Relaxed structures: Pm-3m FeCo(110) on Fm-3m LiF(100)

5 cells of FeCo(110) on 7 of LiF(100), with [001] along [011]; the film is strained by −0.8% and −1.8% in the plane and +1.5% along its normal. The learned potential PET-MAD placed the film on the substrate, for up to three pairs of terminations. DFT then relaxed up to 6 Å on each side of the interface, with the rest of the substrate held and the rest of the film rigid, and the same atoms of each slab alone.

The interface (30 Co, 63 F, 30 Fe and 63 Li atoms), relaxed in r2SCAN+rVV10:
186
Lattice="2.8046 0 0 0 19.6325 0 0 0 43.2" pbc="T T F"
F 1.407 1.402 7.26
Li 0.002 2.803 7.342
F 1.407 4.207 7.26
Li 0.002 5.607 7.342
F 1.407 7.011 7.26
Li 0.002 8.412 7.342
F 1.407 9.816 7.26
Li 0.002 11.217 7.342
F 1.407 12.621 7.26
Li 0.002 14.021 7.342
F 1.407 15.425 7.26
Li 0.002 16.826 7.342
F 1.407 18.23 7.26
Li 0.002 19.631 7.342
F 0.003 -0.001 9.287
Li 1.407 1.404 9.276
F 0.003 2.804 9.287
Li 1.407 4.209 9.276
F 0.003 5.609 9.287
Li 1.407 7.013 9.276
F 0.003 8.413 9.287
Li 1.407 9.818 9.276
F 0.003 11.218 9.287
Li 1.407 12.623 9.276
F 0.003 14.023 9.287
Li 1.407 15.427 9.276
F 0.003 16.827 9.287
Li 1.407 18.232 9.276
Li 0 0 11.275
F 1.402 1.402 11.275
Li 0 2.805 11.275
F 1.402 4.207 11.275
Li 0 5.609 11.275
F 1.402 7.012 11.275
Li 0 8.414 11.275
F 1.402 9.816 11.275
Li 0 11.219 11.275
F 1.402 12.621 11.275
Li 0 14.023 11.275
F 1.402 15.425 11.275
Li 0 16.828 11.275
F 1.402 18.23 11.275
F 0 0 13.259
Li 1.402 1.402 13.259
F 0 2.805 13.259
Li 1.402 4.207 13.259
F 0 5.609 13.259
Li 1.402 7.012 13.259
F 0 8.414 13.259
Li 1.402 9.816 13.259
F 0 11.219 13.259
Li 1.402 12.621 13.259
F 0 14.023 13.259
Li 1.402 15.425 13.259
F 0 16.828 13.259
Li 1.402 18.23 13.259
Li 0 0 15.242
F 1.402 1.402 15.242
Li 0 2.805 15.242
F 1.402 4.207 15.242
Li 0 5.609 15.242
F 1.402 7.012 15.242
Li 0 8.414 15.242
F 1.402 9.816 15.242
Li 0 11.219 15.242
F 1.402 12.621 15.242
Li 0 14.023 15.242
F 1.402 15.425 15.242
Li 0 16.828 15.242
F 1.402 18.23 15.242
F 0 0 17.225
Li 1.402 1.402 17.225
F 0 2.805 17.225
Li 1.402 4.207 17.225
F 0 5.609 17.225
Li 1.402 7.012 17.225
F 0 8.414 17.225
Li 1.402 9.816 17.225
F 0 11.219 17.225
Li 1.402 12.621 17.225
F 0 14.023 17.225
Li 1.402 15.425 17.225
F 0 16.828 17.225
Li 1.402 18.23 17.225
Li 2.803 0.006 19.209
F 1.402 1.418 19.214
Li 2.804 2.806 19.212
F 1.402 4.203 19.221
Li 0 5.605 19.213
F 1.402 7 19.203
Li 0 8.413 19.201
F 1.402 9.828 19.203
Li 2.804 11.223 19.216
F 1.402 12.628 19.226
Li 2.804 14.022 19.214
F 1.402 15.41 19.22
Li 2.804 16.823 19.212
F 1.402 18.228 19.2
F 2.804 8.412 21.143
F 2.804 0.015 21.161
Li 1.402 1.404 21.21
F 0 2.83 21.25
Li 1.402 4.209 21.213
F 2.804 5.583 21.217
Li 1.401 7.01 21.181
Li 1.4 9.815 21.178
F 2.804 11.243 21.213
Li 1.401 12.618 21.224
Li 1.402 15.427 21.22
F 2.804 16.81 21.174
Li 1.402 18.232 21.171
F 0 14.005 21.267
F 1.401 7.034 23.116
Li 2.804 8.412 23.106
F 1.401 9.789 23.11
F 1.402 18.239 23.093
Li 2.804 19.606 23.136
F 1.403 1.375 23.187
Li 0.004 2.774 23.244
Li 2.803 5.667 23.204
Li 2.803 11.152 23.199
F 1.402 15.466 23.229
Li 2.804 16.872 23.152
Li 0.002 14.044 23.262
F 1.401 4.236 23.374
F 1.401 12.58 23.365
Fe 1.4 4.412 25.797
Fe 1.4 12.306 25.81
Fe 1.399 0.514 25.943
Fe 1.4 16.185 25.911
Fe 1.399 8.356 25.982
Co 2.802 2.462 26.139
Co 2.802 6.388 26.097
Co 2.802 10.326 26.091
Co 2.802 18.167 26.082
Co 2.802 14.245 26.152
Co 2.802 0.498 28.003
Fe 1.399 2.471 27.988
Co 2.802 4.43 27.967
Fe 1.399 6.381 27.967
Co 2.802 8.356 28.008
Fe 1.399 10.329 27.964
Co 2.802 12.279 27.973
Fe 1.399 14.24 27.993
Co 2.802 16.21 27.996
Fe 1.399 18.168 27.961
Fe 1.399 0.5 29.994
Co 2.801 2.466 29.999
Fe 1.399 4.429 29.977
Co 2.801 6.39 29.992
Fe 1.399 8.355 29.997
Co 2.801 10.319 29.992
Fe 1.399 12.28 29.979
Co 2.801 14.243 30.002
Fe 1.399 16.209 29.991
Co 2.801 18.17 29.993
Co 2.801 0.497 31.992
Fe 1.399 2.461 31.992
Co 2.801 4.424 31.992
Fe 1.399 6.387 31.992
Co 2.801 8.35 31.992
Fe 1.399 10.314 31.992
Co 2.801 12.277 31.992
Fe 1.399 14.24 31.992
Co 2.801 16.203 31.992
Fe 1.399 18.167 31.992
Fe 1.399 0.497 34.021
Co 2.801 2.461 34.021
Fe 1.399 4.424 34.021
Co 2.801 6.387 34.021
Fe 1.399 8.35 34.021
Co 2.801 10.314 34.021
Fe 1.399 12.277 34.021
Co 2.801 14.24 34.021
Fe 1.399 16.203 34.021
Co 2.801 18.167 34.021
Co 2.801 0.497 36.05
Fe 1.399 2.461 36.05
Co 2.801 4.424 36.05
Fe 1.399 6.387 36.05
Co 2.801 8.35 36.05
Fe 1.399 10.314 36.05
Co 2.801 12.277 36.05
Fe 1.399 14.24 36.05
Co 2.801 16.203 36.05
Fe 1.399 18.167 36.05

The strained slab of Pm-3m FeCo(110) alone (30 Co and 30 Fe atoms), relaxed in r2SCAN+rVV10:
60
Lattice="2.8046 0 0 0 19.6325 0 0 0 24" pbc="T T F"
Fe 1.394 0.519 6.965
Fe 1.394 4.445 6.965
Fe 1.394 8.372 6.965
Fe 1.394 12.298 6.965
Fe 1.394 16.225 6.965
Co 2.796 2.482 7.088
Co 2.796 6.409 7.088
Co 2.796 10.335 7.088
Co 2.796 14.261 7.088
Co 2.796 18.188 7.088
Co 2.796 0.519 9.001
Fe 1.394 2.482 8.985
Co 2.796 4.445 9.001
Fe 1.394 6.408 8.985
Co 2.796 8.372 9.001
Fe 1.394 10.335 8.985
Co 2.796 12.298 9.001
Fe 1.394 14.261 8.985
Co 2.796 16.225 9.001
Fe 1.394 18.188 8.985
Fe 1.394 0.518 11.006
Co 2.796 2.482 11.011
Fe 1.394 4.445 11.006
Co 2.796 6.408 11.011
Fe 1.394 8.372 11.006
Co 2.796 10.335 11.011
Fe 1.394 12.298 11.006
Co 2.796 14.261 11.011
Fe 1.394 16.224 11.006
Co 2.796 18.188 11.011
Co 2.796 0.518 13.014
Fe 1.394 2.482 13.014
Co 2.796 4.445 13.014
Fe 1.394 6.408 13.014
Co 2.796 8.371 13.014
Fe 1.394 10.335 13.014
Co 2.796 12.298 13.014
Fe 1.394 14.261 13.014
Co 2.796 16.224 13.014
Fe 1.394 18.188 13.014
Fe 1.394 0.518 15.043
Co 2.796 2.482 15.043
Fe 1.394 4.445 15.043
Co 2.796 6.408 15.043
Fe 1.394 8.371 15.043
Co 2.796 10.335 15.043
Fe 1.394 12.298 15.043
Co 2.796 14.261 15.043
Fe 1.394 16.224 15.043
Co 2.796 18.188 15.043
Co 2.796 0.518 17.072
Fe 1.394 2.482 17.072
Co 2.796 4.445 17.072
Fe 1.394 6.408 17.072
Co 2.796 8.371 17.072
Fe 1.394 10.335 17.072
Co 2.796 12.298 17.072
Fe 1.394 14.261 17.072
Co 2.796 16.224 17.072
Fe 1.394 18.188 17.072
